Relaxed structures: BaMgS2

In BaMgS2, every S atom was replaced by Se or Te. Each began in the structure of BaMgS2, and the atoms and the lattice relaxed within its symmetry.

BaMgS2 (Cmcm), relaxed in PBEsol:
{"group": "Cmcm", "cell": {"a": 4.116, "b": 14.014, "c": 7.076}, "sites": [["Ba", "4c", 0, 0.3816, 0.75], ["Mg", "4c", 0, 0.1176, 0.75], ["S", "4a", 0, 0, 0], ["S", "4c", 0, 0.2889, 0.25]]}

BaMgSe2 (Cmcm), unstable to distortion according to a learned potential, relaxed in PBEsol:
{"group": "Cmcm", "cell": {"a": 4.288, "b": 14.564, "c": 7.391}, "sites": [["Ba", "4c", 0, 0.3837, 0.75], ["Mg", "4c", 0, 0.1201, 0.75], ["Se", "4a", 0, 0, 0], ["Se", "4c", 0, 0.2848, 0.25]]}

BaMgTe2 (Cmcm), unstable to distortion according to a learned potential, relaxed in PBEsol:
{"group": "Cmcm", "cell": {"a": 4.59, "b": 15.523, "c": 7.976}, "sites": [["Ba", "4c", 0, 0.3873, 0.75], ["Mg", "4c", 0, 0.1237, 0.75], ["Te", "4a", 0, 0, 0], ["Te", "4c", 0, 0.279, 0.25]]}

BaMgSe2 (Cmcm), held on the lattice of BaMgS2, relaxed in HSE06:
{"group": "Cmcm", "cell": {"a": 4.14, "b": 14.137, "c": 7.177}, "sites": [["Ba", "4c", 0, 0.3831, 0.75], ["Mg", "4c", 0, 0.1202, 0.75], ["Se", "4a", 0, 0, 0], ["Se", "4c", 0, 0.2844, 0.25]]}

BaMgSe2 (Cmcm), held on the lattice of BaMgS2, relaxed in PBEsol:
{"group": "Cmcm", "cell": {"a": 4.116, "b": 14.014, "c": 7.076}, "sites": [["Ba", "4c", 0, 0.3847, 0.75], ["Mg", "4c", 0, 0.1225, 0.75], ["Se", "4a", 0, 0, 0], ["Se", "4c", 0, 0.2812, 0.25]]}
